Relaxed structures: Fm-3m Ag(111) on Fm-3m Li2Te(111)

7 cells of Ag(111) on 3 of Li2Te(111), with [12-3] along [1-21]; the film is strained by +4.0% and +4.0% in the plane and −3.0% along its normal. The learned potential PET-MAD placed the film on the substrate, for up to three pairs of terminations. DFT then relaxed up to 6 Å on each side of the interface, with the rest of the substrate held and the rest of the film rigid, and the same atoms of each slab alone.

The interface (Ag35Li30Te15), relaxed in r2SCAN+rVV10:
80
Lattice="0 7.9413 0 -6.8773 -3.9706 0 0 0 40.96" pbc="T T F"
Li -6.871 1.327 6.625
Li -2.286 1.327 6.625
Li -4.578 5.297 6.625
Te -6.872 -1.322 7.293
Te -4.58 2.649 7.293
Te -2.288 6.619 7.293
Li -6.87 -3.966 8.258
Li -4.577 0.005 8.258
Li -2.285 3.975 8.258
Li -2.293 -1.324 10.104
Li -4.586 2.646 10.104
Li -0.001 2.646 10.104
Te -4.585 0 11.042
Te 0 0 11.042
Te -2.292 3.971 11.042
Li -4.585 -2.647 11.978
Li -2.292 1.324 11.978
Li 0 5.294 11.978
Li -4.585 0 13.85
Li 0 0 13.85
Li -2.292 3.971 13.85
Te -4.585 -2.647 14.786
Te -2.292 1.324 14.786
Te 0 5.294 14.786
Li -2.292 -1.324 15.721
Li -4.585 2.647 15.721
Li 0 2.647 15.721
Li -4.585 -2.647 17.593
Li -2.292 1.324 17.593
Li 0 5.294 17.593
Te -6.876 -1.324 18.516
Te -4.588 2.647 18.515
Te -2.285 6.615 18.525
Li -4.579 0 19.45
Li -2.294 3.963 19.431
Li -6.872 3.971 19.466
Li -6.871 -1.341 21.317
Li -4.59 2.647 21.313
Li -2.283 6.621 21.341
Te -2.279 3.971 22.236
Te -4.576 -0.021 22.281
Te -0.01 -0.001 22.311
Li -6.829 1.293 23.048
Li -2.345 1.382 23.065
Li -4.585 5.254 23.065
Ag -2.715 3.393 25.237
Ag -6.644 -1.154 25.336
Ag -4.662 1.102 25.27
Ag -5.675 3.938 25.309
Ag -3.695 -1.709 25.421
Ag -1.691 0.525 25.465
Ag -0.758 5.644 25.507
Ag -5.363 -2.318 27.608
Ag -3.363 -0.02 27.641
Ag -6.271 0.506 27.619
Ag -1.416 2.294 27.606
Ag -4.331 2.791 27.559
Ag -2.424 5.062 27.646
Ag -0.398 7.339 27.677
Ag -2.062 -1.166 29.888
Ag -5.009 -0.598 29.888
Ag -0.097 1.103 29.888
Ag -3.044 1.671 29.888
Ag -5.992 2.238 29.888
Ag -1.079 3.939 29.888
Ag -4.027 4.507 29.888
Ag -3.699 -1.736 32.165
Ag -6.646 -1.169 32.165
Ag -1.733 0.533 32.165
Ag -4.681 1.1 32.165
Ag -2.716 3.369 32.165
Ag -5.663 3.936 32.165
Ag -0.751 5.638 32.165
Ag -5.336 -2.301 34.44
Ag -3.372 -0.032 34.44
Ag -6.319 0.535 34.44
Ag -1.407 2.237 34.44
Ag -4.354 2.804 34.44
Ag -2.389 5.073 34.44
Ag -0.424 7.342 34.44

The strained slab of Fm-3m Ag(111) alone (Ag35), relaxed in r2SCAN+rVV10:
35
Lattice="0 7.9413 0 -6.8773 -3.9706 0 0 0 22.4" pbc="T T F"
Ag -3.692 -1.738 6.652
Ag -6.638 -1.172 6.653
Ag -1.723 0.529 6.651
Ag -4.673 1.097 6.652
Ag -2.709 3.366 6.652
Ag -5.654 3.933 6.652
Ag -0.744 5.635 6.651
Ag -5.326 -2.307 8.924
Ag -3.359 -0.038 8.923
Ag -6.308 0.529 8.923
Ag -1.396 2.232 8.924
Ag -4.343 2.798 8.925
Ag -2.378 5.068 8.923
Ag -0.413 7.336 8.923
Ag -2.05 -1.174 11.197
Ag -4.997 -0.607 11.197
Ag -0.085 1.095 11.197
Ag -3.032 1.662 11.197
Ag -5.98 2.229 11.197
Ag -1.067 3.931 11.197
Ag -4.015 4.498 11.197
Ag -3.686 -1.744 13.474
Ag -6.634 -1.177 13.474
Ag -1.721 0.525 13.474
Ag -4.669 1.092 13.474
Ag -2.704 3.361 13.474
Ag -5.651 3.928 13.474
Ag -0.739 5.63 13.474
Ag -5.324 -2.309 15.749
Ag -3.359 -0.04 15.749
Ag -6.307 0.527 15.749
Ag -1.394 2.229 15.749
Ag -4.342 2.796 15.749
Ag -2.377 5.065 15.749
Ag -0.412 7.334 15.749
